Relaxed surfaces of PtZnSe2 (P42/mmc)

Miller indices refer to the conventional cell with roughly a = 3.8 Å, c = 12.3 Å. A slab's termination, or an adsorbate's site, needn't be the most stable one. Unless it was free, the lattice is the bulk crystal's, which may come from another functional.

A (001) slab (4 Pt, 8 Se and 4 Zn atoms), relaxed in r2SCAN+rVV10:
16
Lattice="5.4044 0 0 0 5.4044 0 0 0 26.2506" pbc="T T F"
Se 1.134 1.569 8.494
Se 4.271 3.836 8.494
Zn 2.702 0 8.843
Pt 0 0 10.104
Pt 2.702 2.702 10.104
Se 1.307 1.395 11.669
Se 4.098 4.009 11.669
Zn 2.702 0 13.028
Zn 0 2.702 13.223
Se 4.009 1.307 14.581
Se 1.395 4.098 14.581
Pt 0 0 16.147
Pt 2.702 2.702 16.147
Zn 0 2.702 17.408
Se 3.836 1.134 17.757
Se 1.569 4.271 17.757

A (001) slab (2 Pt, 4 Se and 2 Zn atoms), relaxed in r2SCAN+rVV10 with the first 4 atoms held:
8
Lattice="3.8215 0 0 0 3.8215 0 0 0 24.7962" pbc="T T F"
Pt 0 0 10.118
Se 0 1.911 11.671
Zn 1.911 1.911 13.125
Se 1.911 0 14.58
Zn 1.911 1.911 7.111
Se 0 1.911 8.563
Pt 0 0 16.149
Se 1.911 0 17.669
